Relaxed point defects in BiScTe3 (P2/m)

Each is one defect in a periodic cell, named by the atoms that it adds and removes. Nearby atoms may have rearranged, and its site needn't be the most stable one. Unless it was free, the lattice is the bulk crystal's, which may come from another functional.

Bi in place of one Te atom (Bi11Sc10Te29, charge -1), loosely relaxed in r2SCAN+rVV10:
50
Lattice="-7.4261 8.4728 0.035 4.9035 4.2364 10.3594 2.5225 8.4728 -10.3944" pbc="T T T"
Sc 1.27 10.594 -8.611
Bi -2.442 12.742 -8.265
Te 0.223 8.47 -6.921
Te 0.217 12.7 -6.924
Te -3.924 14.82 -6.699
Bi 3.445 10.603 -6.457
Te -0.988 6.357 -3.669
Te -0.994 10.584 -3.668
Te -0.989 14.816 -3.679
Te 2.31 8.479 -3.505
Te -5.11 12.716 -3.486
Te 2.315 12.723 -3.494
Bi 5.012 12.702 -2.18
Bi -2.469 8.466 -2.115
Bi -2.467 12.699 -2.116
Bi -2.452 16.911 -2.114
Sc 1.296 6.352 -1.833
Sc -6.134 10.588 -1.81
Sc 1.278 10.594 -1.835
Sc 1.284 14.841 -1.84
Te 3.701 14.819 -0.055
Te 0.016 4.237 -0.019
Te -3.698 6.349 -0.027
Te 0.008 8.473 -0.018
Te -3.714 10.59 0.003
Te 3.724 10.594 -0.041
Te 0.009 12.71 -0.024
Te -3.701 14.825 -0.032
Te 0.004 16.953 -0.02
Sc -1.285 6.361 1.804
Sc -1.287 10.592 1.817
Sc 6.148 10.59 1.772
Sc -1.283 14.818 1.793
Bi 2.463 8.455 2.092
Bi 2.473 12.709 2.099
Bi 2.368 4.134 2.24
Bi -5.063 8.599 2.276
Te 5.124 8.458 3.441
Te -2.307 8.47 3.47
Te -2.29 12.707 3.471
Te 1.013 10.585 3.642
Te 1.005 14.839 3.632
Te 0.983 6.376 3.656
Te 3.927 6.355 6.685
Te -3.484 10.577 6.72
Te -0.203 8.481 6.872
Te -0.197 12.717 6.865
Bi 2.44 8.493 8.258
Sc -1.213 10.59 8.552
Te -2.508 12.705 10.376

Te in place of one Bi atom (Bi19Sc20Te61, charge +1), relaxed in r2SCAN+rVV10:
100
Lattice="9.9486 4.2364 -10.4294 -2.5225 12.7092 10.3944 12.3296 4.2364 10.3243" pbc="T T T"
Te 7.632 4.243 -6.94
Te 11.024 6.279 -6.821
Te 6.399 6.334 -3.699
Te 13.837 6.355 -3.74
Te 9.745 8.436 -3.559
Te 9.744 4.22 -3.536
Bi 4.952 4.225 -2.153
Bi 12.391 8.462 -2.194
Sc 8.698 6.337 -1.87
Sc 16.123 6.341 -1.903
Sc 8.695 10.561 -1.884
Te 14.852 8.475 -0.077
Te 11.139 10.591 -0.059
Te 7.423 12.704 -0.058
Te 3.697 2.082 0.008
Te 7.425 4.236 -0.039
Te 3.716 6.357 -0.018
Te 11.129 6.35 -0.047
Te 7.43 8.47 -0.045
Sc 13.589 10.594 1.749
Sc 20.979 10.583 1.685
Sc 13.593 14.801 1.715
Sc 6.161 6.381 1.794
Sc 13.579 6.361 1.753
Sc 6.161 10.607 1.782
Sc 6.127 14.848 1.75
Bi 17.31 8.466 2.045
Bi 9.927 12.686 2.033
Bi 9.884 4.233 2.078
Bi 2.506 4.262 2.071
Bi 2.465 8.479 2.118
Bi 9.894 8.473 2.083
Bi 17.322 12.7 2.051
Te 9.898 16.942 2.08
Te 12.551 8.486 3.426
Te 12.551 12.716 3.421
Te 20.001 12.699 3.388
Te 12.447 16.957 3.397
Te 5.127 4.262 3.466
Te 5.121 8.497 3.462
Te 5.149 12.743 3.457
Te 8.443 6.358 3.634
Te 15.863 6.354 3.598
Te 8.448 10.608 3.618
Te 15.868 10.588 3.597
Te 15.837 14.843 3.584
Te 8.494 14.903 3.575
Te 1.024 6.343 3.657
Te 11.317 6.353 6.644
Te 11.317 10.59 6.644
Te 18.737 14.813 6.6
Te 3.881 6.361 6.697
Te 3.893 10.592 6.682
Te 3.888 14.828 6.683
Te 11.314 14.824 6.656
Te 7.215 8.458 6.847
Te 14.639 8.451 6.817
Te 7.226 12.707 6.836
Te 14.637 12.691 6.813
Te 14.62 16.93 6.81
Te 7.235 4.224 6.863
Te -0.205 8.449 6.883
Bi 17.285 16.939 8.148
Bi 9.892 4.236 8.203
Bi 2.44 8.487 8.239
Bi 9.868 8.479 8.194
Bi 2.444 12.711 8.22
Bi 9.869 12.706 8.204
Bi 17.29 12.715 8.162
Bi 9.868 16.939 8.213
Sc 6.179 6.342 8.522
Sc 13.596 6.338 8.482
Sc -1.257 10.572 8.545
Sc 6.19 10.589 8.51
Sc 13.594 10.575 8.488
Sc 6.18 14.811 8.522
Sc 13.602 14.807 8.492
Te 8.611 6.361 10.345
Te 12.33 8.462 10.315
Te 8.619 10.588 10.336
Te 4.902 12.708 10.348
Te 12.333 12.705 10.32
Te 8.618 14.827 10.336
Te 16.044 14.825 10.3
Te 12.344 16.944 10.328
Te 16.043 19.059 10.295
Te 4.924 8.477 10.356
Te 1.176 10.625 10.395
Te -2.481 12.704 10.407
Sc 11.068 10.599 12.144
Sc 11.06 14.838 12.148
Sc 3.639 14.876 12.154
Bi 14.799 16.952 12.444
Bi 7.368 12.705 12.464
Te 10.023 12.719 13.82
Te 10.016 16.957 13.82
Te 5.887 14.808 14.016
Te 13.344 14.834 13.991
Te 8.787 14.825 17.034
Te 12.115 16.928 17.203
